Relaxed structures from a DFT study of an adlayer of SiCl on Mo(321)

They can include metastable forms and reference structures, such as a clean host or a free molecule. Learned potentials proposed many of the starting structures, and made any amorphous part.

A slab (Cl12Mo66Si12), relaxed in rev-vdW-DF2 with the first 30 atoms held:
90
Lattice="9.9571 0 0 -1.9914 11.1768 0 0 0 27.5" pbc="T T F"
Mo 0 0 6
Mo 7.966 1.863 6
Mo 5.974 3.726 6
Mo 3.983 5.588 6
Mo 1.991 7.451 6
Mo 0 9.314 6
Mo 2.987 0.532 6.841
Mo 0.996 2.395 6.841
Mo 8.961 4.258 6.841
Mo 6.97 6.121 6.841
Mo 4.978 7.983 6.841
Mo 2.987 9.846 6.841
Mo 5.974 1.065 7.683
Mo 3.983 2.927 7.683
Mo 1.991 4.79 7.683
Mo 0 6.653 7.683
Mo 7.966 8.516 7.683
Mo 5.974 10.379 7.683
Mo 8.961 1.597 8.525
Mo 6.97 3.46 8.525
Mo 4.978 5.322 8.525
Mo 2.987 7.185 8.525
Mo 0.996 9.048 8.525
Mo -0.996 10.911 8.525
Mo 3.983 0.266 9.366
Mo 1.991 2.129 9.366
Mo 0 3.992 9.366
Mo 7.966 5.854 9.366
Mo 5.974 7.717 9.366
Mo 3.983 9.58 9.366
Mo 6.969 0.788 10.202
Mo 4.974 2.656 10.183
Mo 3 4.53 10.224
Mo 1.01 6.382 10.206
Mo -0.993 8.249 10.185
Mo 6.977 10.112 10.2
Mo 0.027 1.322 11.038
Mo 7.99 3.174 11.037
Mo 2.02 8.789 11.023
Mo 6.019 5.046 11.089
Mo 4.014 6.916 11.056
Mo 0.032 10.649 11.083
Mo 2.993 1.853 11.894
Mo 1.019 3.706 11.898
Mo 8.946 5.544 11.892
Mo 6.982 7.457 11.859
Mo 5.023 9.305 11.922
Mo 3.003 11.163 11.88
Mo 7.973 0.486 12.649
Mo 0.025 7.981 12.624
Mo 5.976 2.357 12.659
Mo 4.028 4.165 12.718
Mo 2.051 6.141 12.729
Mo 7.997 9.813 12.767
Mo 3.018 8.6 13.478
Mo 1.014 1.025 13.577
Mo 8.952 2.894 13.571
Mo 6.982 4.738 13.606
Mo 5.053 6.609 13.589
Mo 1.001 10.374 13.658
Mo 0.053 5.464 14.286
Mo 7.925 7.213 14.295
Mo 3.942 1.562 14.383
Mo 1.926 3.424 14.445
Mo 5.888 9.259 14.619
Mo 3.952 11.057 14.567
Si 3.368 5.429 14.849
Si 9.066 0.302 14.917
Si 6.971 2.139 14.942
Si 1.183 7.854 14.927
Si -0.928 9.316 15.133
Si 3.929 7.991 15.642
Si 1.969 1.365 15.909
Si -0.203 3.636 15.866
Si 6.235 7.017 15.951
Cl 6.364 3.82 16.159
Si -0.53 6.837 16.24
Si 4.58 0.431 16.632
Cl 3.07 4.349 16.674
Si 5.235 10.541 16.748
Cl -1.433 9.818 17.147
Cl 3.099 7.368 17.443
Cl 8.303 0.999 17.572
Cl 1.669 10.105 17.72
Cl 1.642 1.513 17.945
Cl -0.636 3.809 17.878
Cl 6.169 6.42 17.928
Cl 5.045 1.738 18.197
Cl -0.276 7.001 18.269
Cl 4.978 9.639 18.605

A slab (Cl12Mo66Si12), relaxed in rev-vdW-DF2 with the first 30 atoms held:
90
Lattice="9.9571 0 0 -1.9914 11.1768 0 0 0 27.5" pbc="T T F"
Mo 0 0 6
Mo 7.966 1.863 6
Mo 5.974 3.726 6
Mo 3.983 5.588 6
Mo 1.991 7.451 6
Mo 0 9.314 6
Mo 2.987 0.532 6.841
Mo 0.996 2.395 6.841
Mo 8.961 4.258 6.841
Mo 6.97 6.121 6.841
Mo 4.978 7.983 6.841
Mo 2.987 9.846 6.841
Mo 5.974 1.065 7.683
Mo 3.983 2.927 7.683
Mo 1.991 4.79 7.683
Mo 0 6.653 7.683
Mo 7.966 8.516 7.683
Mo 5.974 10.379 7.683
Mo 8.961 1.597 8.525
Mo 6.97 3.46 8.525
Mo 4.978 5.322 8.525
Mo 2.987 7.185 8.525
Mo 0.996 9.048 8.525
Mo -0.996 10.911 8.525
Mo 3.983 0.266 9.366
Mo 1.991 2.129 9.366
Mo 0 3.992 9.366
Mo 7.966 5.854 9.366
Mo 5.974 7.717 9.366
Mo 3.983 9.58 9.366
Mo 6.977 0.779 10.208
Mo 4.982 2.667 10.184
Mo 3.008 4.519 10.193
Mo 0.999 6.393 10.177
Mo -0.998 8.242 10.217
Mo 6.972 10.099 10.216
Mo 0.031 1.317 11.041
Mo 4.024 6.926 11.034
Mo 2.016 8.812 11.047
Mo 8.002 3.171 11.066
Mo 5.999 5.048 11.066
Mo 0.024 10.659 11.064
Mo 3.021 1.858 11.866
Mo 1.02 3.694 11.853
Mo 8.954 5.538 11.874
Mo 6.974 7.441 11.923
Mo 2.992 11.152 11.896
Mo 5.008 9.281 11.956
Mo 5.978 2.367 12.623
Mo 2.023 6.152 12.576
Mo 7.979 0.47 12.688
Mo 0.048 7.975 12.669
Mo 8.007 9.8 12.741
Mo 3.984 4.229 12.764
Mo 1.048 1.093 13.578
Mo 8.938 2.88 13.595
Mo 6.929 4.733 13.608
Mo 4.988 6.543 13.64
Mo 3.003 8.517 13.55
Mo 0.975 10.425 13.631
Mo 0.192 5.382 14.218
Mo 8.031 7.114 14.343
Mo 4.057 1.704 14.428
Mo 2.03 3.419 14.353
Mo 3.912 10.971 14.521
Mo 5.967 9.181 14.62
Si 2.914 5.763 14.835
Si 9.147 0.238 14.9
Si 6.944 2.04 14.892
Si -0.992 9.294 15.094
Si 1.448 8.778 15.466
Si 8.557 4.412 15.669
Si 4.052 7.944 15.718
Si 2.072 1.247 15.841
Si 6.278 6.793 15.92
Cl 5.481 3.381 16.02
Si 0.009 7.035 16.07
Si 4.636 0.431 16.6
Cl 2.597 4.471 16.604
Si 5.301 10.488 16.68
Cl -1.444 9.807 17.142
Cl 8.341 1.032 17.412
Cl 3.284 7.354 17.575
Cl 1.644 9.953 17.585
Cl 8.424 4.051 17.682
Cl 1.558 1.653 17.81
Cl 6.207 6.331 17.926
Cl -0.097 6.944 18.148
Cl 5.033 1.409 18.399
Cl 5.09 9.694 18.595

A slab (Cl12Mo66Si12), relaxed in rev-vdW-DF2 with the first 30 atoms held:
90
Lattice="9.9571 0 0 -1.9914 11.1768 0 0 0 27.5" pbc="T T F"
Mo 0 0 6
Mo 7.966 1.863 6
Mo 5.974 3.726 6
Mo 3.983 5.588 6
Mo 1.991 7.451 6
Mo 0 9.314 6
Mo 2.987 0.532 6.841
Mo 0.996 2.395 6.841
Mo 8.961 4.258 6.841
Mo 6.97 6.121 6.841
Mo 4.978 7.983 6.841
Mo 2.987 9.846 6.841
Mo 5.974 1.065 7.683
Mo 3.983 2.927 7.683
Mo 1.991 4.79 7.683
Mo 0 6.653 7.683
Mo 7.966 8.516 7.683
Mo 5.974 10.379 7.683
Mo 8.961 1.597 8.525
Mo 6.97 3.46 8.525
Mo 4.978 5.322 8.525
Mo 2.987 7.185 8.525
Mo 0.996 9.048 8.525
Mo -0.996 10.911 8.525
Mo 3.983 0.266 9.366
Mo 1.991 2.129 9.366
Mo 0 3.992 9.366
Mo 7.966 5.854 9.366
Mo 5.974 7.717 9.366
Mo 3.983 9.58 9.366
Mo 6.958 0.798 10.198
Mo 4.961 2.666 10.22
Mo 3.001 4.508 10.227
Mo 1.014 6.396 10.2
Mo -0.961 8.238 10.183
Mo 6.961 10.112 10.151
Mo 0.01 1.356 11.022
Mo 7.993 3.204 11.048
Mo 0.03 10.664 11.027
Mo 5.999 5.04 11.056
Mo 4.035 6.874 11.096
Mo 2.03 8.787 11.07
Mo 7.03 7.398 11.845
Mo 4.989 0.004 11.907
Mo 1.02 3.679 11.923
Mo -0.94 5.552 11.866
Mo 4.996 9.254 11.872
Mo 3.014 1.85 11.991
Mo 8 9.844 12.534
Mo 7.979 0.519 12.61
Mo 1.987 6.105 12.64
Mo 5.984 2.368 12.687
Mo 0.036 7.993 12.775
Mo 4.027 4.176 12.85
Mo 7.074 4.87 13.528
Mo 0.854 0.981 13.585
Mo 2.989 8.487 13.582
Mo 1.045 10.438 13.618
Mo 8.956 2.895 13.675
Mo 4.927 6.636 13.658
Mo 6.125 9.047 14.141
Mo 8.078 7.216 14.333
Mo 4.132 10.802 14.345
Mo 0.058 5.434 14.402
Mo 1.928 3.35 14.54
Si -0.934 9.617 14.784
Si 6.987 1.99 14.938
Si 2.779 5.758 14.919
Si 8.787 0.218 15.084
Si 5.354 4.114 15.075
Mo 4.519 1.8 15.349
Si 2.193 0.979 15.669
Si 4.431 8.524 15.742
Si 2.202 10.311 15.804
Si 7.999 5.079 15.859
Si -0.03 3.435 16.015
Cl 1.317 6.519 16.416
Cl -1.465 8.559 16.567
Si 3.189 3.476 16.691
Cl 4.567 5.243 17.122
Cl 8.386 0.178 17.198
Cl 1.656 9.358 17.546
Cl 1.535 0.496 17.578
Si 5.195 1.674 17.638
Cl 7.635 5.825 17.77
Cl 4.696 8.316 17.791
Cl -0.356 3.15 18.023
Cl 6.485 2.972 18.565
Cl 2.718 3.406 18.732
Cl 4.735 0.529 19.283

A slab (Cl12Mo66Si12), relaxed in rev-vdW-DF2 with the first 30 atoms held:
90
Lattice="9.9571 0 0 -1.9914 11.1768 0 0 0 27.5" pbc="T T F"
Mo 0 0 6
Mo 7.966 1.863 6
Mo 5.974 3.726 6
Mo 3.983 5.588 6
Mo 1.991 7.451 6
Mo 0 9.314 6
Mo 2.987 0.532 6.841
Mo 0.996 2.395 6.841
Mo 8.961 4.258 6.841
Mo 6.97 6.121 6.841
Mo 4.978 7.983 6.841
Mo 2.987 9.846 6.841
Mo 5.974 1.065 7.683
Mo 3.983 2.927 7.683
Mo 1.991 4.79 7.683
Mo 0 6.653 7.683
Mo 7.966 8.516 7.683
Mo 5.974 10.379 7.683
Mo 8.961 1.597 8.525
Mo 6.97 3.46 8.525
Mo 4.978 5.322 8.525
Mo 2.987 7.185 8.525
Mo 0.996 9.048 8.525
Mo -0.996 10.911 8.525
Mo 3.983 0.266 9.366
Mo 1.991 2.129 9.366
Mo 0 3.992 9.366
Mo 7.966 5.854 9.366
Mo 5.974 7.717 9.366
Mo 3.983 9.58 9.366
Mo 6.971 0.789 10.216
Mo 4.982 2.654 10.187
Mo 2.998 4.534 10.201
Mo 1.008 6.382 10.205
Mo -1 8.253 10.183
Mo 6.976 10.114 10.21
Mo 0.036 1.326 11.045
Mo 7.997 3.167 11.038
Mo 4.011 6.915 11.047
Mo 2.023 8.792 11.02
Mo 6.017 5.036 11.085
Mo 0.035 10.644 11.081
Mo 3.011 1.855 11.882
Mo 1.026 3.711 11.892
Mo 8.942 5.555 11.868
Mo 6.952 7.452 11.885
Mo 5.016 9.296 11.929
Mo 3.01 11.159 11.886
Mo 0.01 7.974 12.618
Mo 7.979 0.483 12.68
Mo 5.991 2.359 12.693
Mo 3.974 4.239 12.677
Mo 2.036 6.126 12.717
Mo 8.006 9.806 12.77
Mo 3.035 8.517 13.475
Mo 1.059 1.044 13.579
Mo 8.992 2.884 13.595
Mo 7.014 4.729 13.572
Mo 5.035 6.537 13.637
Mo 1.008 10.316 13.636
Mo 0.012 5.429 14.268
Mo 7.912 7.207 14.313
Mo 3.964 1.577 14.393
Mo 1.962 3.516 14.416
Mo 5.909 9.227 14.575
Mo 3.936 11.018 14.572
Si 9.162 0.229 14.925
Si 7.074 2.028 14.932
Si 1.209 7.751 14.906
Si 4.619 4.043 15.03
Si -0.874 9.27 15.14
Si 3.924 7.903 15.624
Si 1.992 1.487 15.93
Si -0.091 3.617 15.895
Si 6.197 6.995 15.959
Si -0.545 6.803 16.236
Cl 6.416 3.8 16.415
Si 4.571 0.497 16.64
Cl 3.171 4.489 16.589
Si 5.235 10.518 16.727
Cl -1.407 9.811 17.139
Cl 3.081 7.407 17.443
Cl 8.341 0.975 17.538
Cl 1.664 10.126 17.665
Cl -0.587 3.794 17.896
Cl 1.672 1.515 17.971
Cl 6.189 6.528 17.979
Cl 5.08 1.679 18.29
Cl -0.254 6.987 18.257
Cl 4.976 9.661 18.6

A slab (Cl12Mo66Si12), relaxed in rev-vdW-DF2 with the first 30 atoms held:
90
Lattice="9.9571 0 0 -1.9914 11.1768 0 0 0 27.5" pbc="T T F"
Mo 0 0 6
Mo 7.966 1.863 6
Mo 5.974 3.726 6
Mo 3.983 5.588 6
Mo 1.991 7.451 6
Mo 0 9.314 6
Mo 2.987 0.532 6.841
Mo 0.996 2.395 6.841
Mo 8.961 4.258 6.841
Mo 6.97 6.121 6.841
Mo 4.978 7.983 6.841
Mo 2.987 9.846 6.841
Mo 5.974 1.065 7.683
Mo 3.983 2.927 7.683
Mo 1.991 4.79 7.683
Mo 0 6.653 7.683
Mo 7.966 8.516 7.683
Mo 5.974 10.379 7.683
Mo 8.961 1.597 8.525
Mo 6.97 3.46 8.525
Mo 4.978 5.322 8.525
Mo 2.987 7.185 8.525
Mo 0.996 9.048 8.525
Mo -0.996 10.911 8.525
Mo 3.983 0.266 9.366
Mo 1.991 2.129 9.366
Mo 0 3.992 9.366
Mo 7.966 5.854 9.366
Mo 5.974 7.717 9.366
Mo 3.983 9.58 9.366
Mo 6.96 0.783 10.204
Mo 4.982 2.66 10.222
Mo 3.017 4.522 10.202
Mo 1.009 6.381 10.184
Mo -0.99 8.256 10.197
Mo 6.963 10.112 10.211
Mo 0.021 1.314 11.031
Mo 8 3.17 11.046
Mo 2.026 8.794 11.041
Mo 0.02 10.666 11.048
Mo 6.017 5.044 11.107
Mo 4.029 6.911 11.072
Mo -0.983 5.567 11.831
Mo 2.991 1.86 11.868
Mo 1.009 3.682 11.881
Mo 6.98 7.457 11.887
Mo 5.008 9.273 11.921
Mo 2.988 11.16 11.89
Mo 2.019 6.134 12.619
Mo 7.936 0.495 12.697
Mo 6.036 2.348 12.737
Mo 0.061 7.995 12.655
Mo 7.98 9.813 12.712
Mo 4.003 4.216 12.794
Mo 8.977 2.917 13.528
Mo 1 1.024 13.609
Mo 7.08 4.747 13.577
Mo 3.035 8.559 13.577
Mo 0.933 10.344 13.578
Mo 5.021 6.523 13.714
Mo 0.106 5.431 14.244
Mo 8.059 7.216 14.283
Mo 3.973 1.539 14.382
Mo 1.936 3.439 14.438
Mo 3.935 10.893 14.421
Mo 5.984 9.182 14.555
Si 8.992 0.338 14.925
Si 5.294 3.482 14.94
Si 2.896 5.756 14.88
Si -1.007 9.401 15.111
Si 1.432 8.763 15.48
Si 4.11 7.902 15.743
Si -0.303 3.685 15.837
Si 2.005 1.385 15.904
Si 6.451 6.928 15.991
Si -0.042 7.038 16.108
Si 4.72 0.596 16.53
Si 5.213 10.377 16.618
Cl 6.205 4.006 16.742
Cl 2.799 4.54 16.696
Cl 8.267 1.135 16.973
Cl -1.44 9.833 17.171
Cl 1.752 10.013 17.485
Cl 3.455 7.419 17.665
Cl 1.695 1.499 17.946
Cl -0.614 3.848 17.879
Cl 6.575 6.838 18.052
Cl -0.004 7.009 18.186
Cl 5.112 1.499 18.36
Cl 5.188 9.924 18.635

A slab (Cl12Mo66Si12), relaxed in rev-vdW-DF2 with the first 30 atoms held:
90
Lattice="9.9571 0 0 -1.9914 11.1768 0 0 0 27.5" pbc="T T F"
Mo 0 0 6
Mo 7.966 1.863 6
Mo 5.974 3.726 6
Mo 3.983 5.588 6
Mo 1.991 7.451 6
Mo 0 9.314 6
Mo 2.987 0.532 6.841
Mo 0.996 2.395 6.841
Mo 8.961 4.258 6.841
Mo 6.97 6.121 6.841
Mo 4.978 7.983 6.841
Mo 2.987 9.846 6.841
Mo 5.974 1.065 7.683
Mo 3.983 2.927 7.683
Mo 1.991 4.79 7.683
Mo 0 6.653 7.683
Mo 7.966 8.516 7.683
Mo 5.974 10.379 7.683
Mo 8.961 1.597 8.525
Mo 6.97 3.46 8.525
Mo 4.978 5.322 8.525
Mo 2.987 7.185 8.525
Mo 0.996 9.048 8.525
Mo -0.996 10.911 8.525
Mo 3.983 0.266 9.366
Mo 1.991 2.129 9.366
Mo 0 3.992 9.366
Mo 7.966 5.854 9.366
Mo 5.974 7.717 9.366
Mo 3.983 9.58 9.366
Mo 6.968 0.79 10.194
Mo 4.982 2.648 10.196
Mo 2.99 4.516 10.19
Mo 0.993 6.397 10.186
Mo -0.977 8.243 10.213
Mo 6.98 10.096 10.177
Mo 0.015 1.345 11.029
Mo 7.991 3.204 11.048
Mo 6.005 5.043 11.047
Mo 4.028 6.906 11.049
Mo 2.03 8.798 11.081
Mo 0.045 10.646 11.06
Mo 3.025 1.821 11.888
Mo 1.002 3.695 11.91
Mo 8.97 5.531 11.907
Mo 7.003 7.391 11.887
Mo 5.007 9.294 11.909
Mo 5.006 0.001 11.959
Mo 7.978 0.523 12.592
Mo 4.016 4.232 12.64
Mo 1.978 6.105 12.609
Mo 6.026 2.369 12.656
Mo 8.026 9.865 12.65
Mo 0.02 7.952 12.766
Mo 0.952 1.033 13.546
Mo 3.034 8.436 13.546
Mo 4.969 6.603 13.629
Mo 8.938 2.869 13.698
Mo 6.947 4.77 13.689
Mo 1.114 10.405 13.71
Mo 6.074 9.087 14.186
Mo 2.022 3.462 14.337
Mo 0.084 5.397 14.42
Mo 8.022 7.16 14.356
Mo 4.16 1.835 14.564
Mo 4.138 10.871 14.69
Si -0.806 9.431 14.828
Si 2.768 5.88 14.903
Si 8.798 0.364 15.004
Si 6.866 2.166 15.047
Si 4.761 4.277 15.151
Si 2.127 1.037 15.631
Si 4.425 8.315 15.743
Si 2.235 9.588 15.742
Si 8.05 5.051 15.908
Si 0.122 3.384 15.954
Cl 1.349 6.436 16.511
Cl -1.398 8.412 16.619
Cl 9.079 0.078 17.091
Si 5.957 0.358 17.161
Si 4.092 1.737 17.195
Cl 4.67 4.91 17.159
Cl 6.936 2.456 17.442
Cl 2.038 0.547 17.714
Cl 4.786 7.928 17.738
Cl 1.789 9.239 17.751
Cl 7.772 5.582 17.9
Cl 0.204 3.224 18.02
Cl 3.839 2.656 19.049
Cl 4.457 10.895 19.084

A slab (Cl12Mo66Si12), relaxed in rev-vdW-DF2 with the first 30 atoms held:
90
Lattice="9.9571 0 0 -1.9914 11.1768 0 0 0 27.5" pbc="T T F"
Mo 0 0 6
Mo 7.966 1.863 6
Mo 5.974 3.726 6
Mo 3.983 5.588 6
Mo 1.991 7.451 6
Mo 0 9.314 6
Mo 2.987 0.532 6.841
Mo 0.996 2.395 6.841
Mo 8.961 4.258 6.841
Mo 6.97 6.121 6.841
Mo 4.978 7.983 6.841
Mo 2.987 9.846 6.841
Mo 5.974 1.065 7.683
Mo 3.983 2.927 7.683
Mo 1.991 4.79 7.683
Mo 0 6.653 7.683
Mo 7.966 8.516 7.683
Mo 5.974 10.379 7.683
Mo 8.961 1.597 8.525
Mo 6.97 3.46 8.525
Mo 4.978 5.322 8.525
Mo 2.987 7.185 8.525
Mo 0.996 9.048 8.525
Mo -0.996 10.911 8.525
Mo 3.983 0.266 9.366
Mo 1.991 2.129 9.366
Mo 0 3.992 9.366
Mo 7.966 5.854 9.366
Mo 5.974 7.717 9.366
Mo 3.983 9.58 9.366
Mo 6.959 0.798 10.173
Mo 4.981 2.659 10.197
Mo 2.992 4.52 10.168
Mo 0.992 6.399 10.192
Mo -0.994 8.249 10.206
Mo 6.982 10.095 10.201
Mo 0.035 1.33 11.029
Mo 7.997 3.174 11.032
Mo 4.023 6.915 11.037
Mo 6.026 5.063 11.074
Mo 2.024 8.783 11.087
Mo 0.046 10.632 11.073
Mo 4.989 -0.001 11.915
Mo 3.015 1.828 11.883
Mo 1.005 3.722 11.884
Mo -0.979 5.561 11.912
Mo 6.979 7.433 11.93
Mo 4.991 9.261 11.898
Mo 7.966 0.49 12.557
Mo 3.977 4.243 12.605
Mo 2.023 6.101 12.624
Mo 6.012 2.377 12.738
Mo -0.006 7.971 12.714
Mo 7.981 9.808 12.732
Mo 1.023 1.108 13.482
Mo 7.052 4.757 13.544
Mo 3.041 8.476 13.619
Mo 8.956 2.86 13.659
Mo 4.936 6.632 13.679
Mo 1.032 10.304 13.727
Mo 3.954 1.679 14.387
Mo 1.975 3.523 14.376
Mo 0.093 5.508 14.365
Mo 7.883 7.176 14.443
Mo 4.091 10.98 14.4
Mo 5.99 9.11 14.457
Si 8.84 0.408 14.848
Si 4.918 3.999 14.868
Si 2.712 6.192 15.076
Si 0.929 7.889 15.103
Si 6.939 2.091 15.162
Si -0.911 10.48 15.256
Si 6.092 5.909 15.838
Si 0.002 3.458 15.915
Si 2.312 11.047 16.078
Si 8.591 5.639 16.323
Cl 7.761 8.793 16.32
Si 2.521 2.089 16.407
Si 4.772 9.928 16.591
Cl 2.639 5.646 17.098
Cl 6.566 2.64 17.165
Cl 0.804 8.395 17.154
Cl 1.285 0.338 17.313
Cl 4.074 8.398 17.77
Cl -0.304 2.987 17.917
Cl 5.718 5.744 17.874
Cl 5.902 10.967 18.017
Cl 2.331 11.054 18.161
Cl 3.065 2.796 18.278
Cl 8.857 6.107 18.315

A slab (Cl13Mo66Si13), relaxed in rev-vdW-DF2 with the first 30 atoms held:
92
Lattice="9.9571 0 0 -1.9914 11.1768 0 0 0 27.5" pbc="T T F"
Mo 0 0 6
Mo 7.966 1.863 6
Mo 5.974 3.726 6
Mo 3.983 5.588 6
Mo 1.991 7.451 6
Mo 0 9.314 6
Mo 2.987 0.532 6.841
Mo 0.996 2.395 6.841
Mo 8.961 4.258 6.841
Mo 6.97 6.121 6.841
Mo 4.978 7.983 6.841
Mo 2.987 9.846 6.841
Mo 5.974 1.065 7.683
Mo 3.983 2.927 7.683
Mo 1.991 4.79 7.683
Mo 0 6.653 7.683
Mo 7.966 8.516 7.683
Mo 5.974 10.379 7.683
Mo 8.961 1.597 8.525
Mo 6.97 3.46 8.525
Mo 4.978 5.322 8.525
Mo 2.987 7.185 8.525
Mo 0.996 9.048 8.525
Mo -0.996 10.911 8.525
Mo 3.983 0.266 9.366
Mo 1.991 2.129 9.366
Mo 0 3.992 9.366
Mo 7.966 5.854 9.366
Mo 5.974 7.717 9.366
Mo 3.983 9.58 9.366
Mo 6.97 0.767 10.191
Mo 4.975 2.663 10.169
Mo 3.019 4.535 10.217
Mo 1.005 6.388 10.181
Mo -0.98 8.229 10.196
Mo 6.965 10.108 10.187
Mo 0.019 1.302 11.043
Mo 7.991 3.171 11.021
Mo 2.015 8.776 11.035
Mo 0.027 10.65 11.048
Mo 6.032 5.07 11.098
Mo 4.022 6.935 11.07
Mo 0.998 3.695 11.828
Mo 2.983 1.827 11.886
Mo -0.978 5.561 11.933
Mo 6.991 7.466 11.882
Mo 3.017 11.14 11.906
Mo 5.01 9.272 11.973
Mo 5.973 2.385 12.599
Mo 7.989 9.781 12.62
Mo 7.989 0.47 12.7
Mo 4.056 4.223 12.694
Mo 1.979 6.088 12.688
Mo 0.086 7.995 12.709
Mo 8.963 2.911 13.519
Mo 1.014 10.391 13.532
Mo 7.036 4.804 13.585
Mo 2.957 8.487 13.612
Mo 0.982 0.964 13.671
Mo 5.056 6.72 13.713
Mo 1.976 3.463 14.231
Mo 8.142 7.199 14.346
Mo 4.025 1.629 14.442
Mo 0.043 5.31 14.366
Mo 4.08 10.955 14.536
Si 6.715 2.263 14.885
Si 3.127 5.696 14.851
Si -0.963 9.605 14.924
Mo 6.492 9.579 15.05
Si 8.591 0.848 15.218
Si 1.329 8.889 15.541
Si 4.288 8.584 15.691
Si 0.059 3.074 15.799
Si 3.946 3.618 15.875
Si 6.329 7.136 15.932
Si 2.051 1.537 15.966
Cl 6.657 3.897 16.289
Si -0.227 7.322 16.296
Si 4.809 0.489 16.547
Cl 1.626 5.861 16.553
Cl 3.622 7.86 17.538
Cl 1.578 10.101 17.501
Si 6.676 10.129 17.555
Cl -0.454 3.858 17.664
Cl 8.488 1.083 17.824
Cl 3.867 4.186 17.877
Cl 6.407 6.487 17.893
Cl 1.887 1.554 18.033
Cl 5.348 1.32 18.356
Cl -0.361 7.068 18.363
Cl -1.452 9.888 18.5
Cl 5.45 9.663 19.183

A slab (Cl13Mo66Si13), relaxed in rev-vdW-DF2 with the first 30 atoms held:
92
Lattice="9.9571 0 0 -1.9914 11.1768 0 0 0 27.5" pbc="T T F"
Mo 0 0 6
Mo 7.966 1.863 6
Mo 5.974 3.726 6
Mo 3.983 5.588 6
Mo 1.991 7.451 6
Mo 0 9.314 6
Mo 2.987 0.532 6.841
Mo 0.996 2.395 6.841
Mo 8.961 4.258 6.841
Mo 6.97 6.121 6.841
Mo 4.978 7.983 6.841
Mo 2.987 9.846 6.841
Mo 5.974 1.065 7.683
Mo 3.983 2.927 7.683
Mo 1.991 4.79 7.683
Mo 0 6.653 7.683
Mo 7.966 8.516 7.683
Mo 5.974 10.379 7.683
Mo 8.961 1.597 8.525
Mo 6.97 3.46 8.525
Mo 4.978 5.322 8.525
Mo 2.987 7.185 8.525
Mo 0.996 9.048 8.525
Mo -0.996 10.911 8.525
Mo 3.983 0.266 9.366
Mo 1.991 2.129 9.366
Mo 0 3.992 9.366
Mo 7.966 5.854 9.366
Mo 5.974 7.717 9.366
Mo 3.983 9.58 9.366
Mo 6.958 0.79 10.208
Mo 4.983 2.658 10.199
Mo 2.989 4.519 10.177
Mo 1.009 6.38 10.23
Mo -0.978 8.251 10.202
Mo 6.977 10.117 10.199
Mo 7.986 3.17 11.032
Mo 4.008 6.909 11.046
Mo 2.03 8.798 11.048
Mo 0.027 1.328 11.055
Mo 6.012 5.045 11.056
Mo 0.032 10.658 11.078
Mo 6.986 7.462 11.841
Mo 4.995 0.011 11.932
Mo 2.999 1.828 11.912
Mo 1.015 3.678 11.877
Mo -0.977 5.553 11.869
Mo 5.015 9.304 11.911
Mo 3.949 4.213 12.64
Mo 7.971 0.497 12.652
Mo 5.972 2.379 12.725
Mo 1.997 6.101 12.715
Mo 0.073 7.973 12.675
Mo 7.994 9.81 12.711
Mo 5.018 6.632 13.519
Mo 3.016 8.52 13.521
Mo 8.974 2.916 13.579
Mo 7.005 4.772 13.552
Mo 1.015 10.369 13.616
Mo 1.035 0.993 13.657
Mo 2.006 3.462 14.343
Mo 0.002 5.286 14.309
Mo 8.045 7.188 14.251
Mo 5.955 9.079 14.545
Mo 4.072 11.012 14.532
Mo 4.02 1.616 14.691
Si 8.967 0.205 14.903
Si 4.757 4.51 14.905
Si 7.025 2.126 14.989
Si -0.979 9.407 15.055
Si 1.4 8.551 15.371
Si 4.017 7.743 15.615
Si -0.009 2.922 15.822
Si 6.367 6.593 15.802
Cl 1.904 5.241 15.935
Si 1.988 1.45 16.044
Si -0.277 7.121 16.113
Si 4.79 0.204 16.668
Si 4.533 3.124 16.668
Si 5.328 10.201 16.746
Cl 6.671 3.155 17.16
Cl -1.379 9.652 17.152
Cl 3.468 7.125 17.517
Cl 1.738 9.674 17.48
Cl 8.472 0.676 17.553
Cl -0.339 3.647 17.742
Cl 6.463 6.238 17.828
Cl 1.806 1.192 18.096
Cl -0.153 6.847 18.172
Cl 3.701 3.879 18.389
Cl 5.152 0.877 18.638
Cl 5.2 9.374 18.662
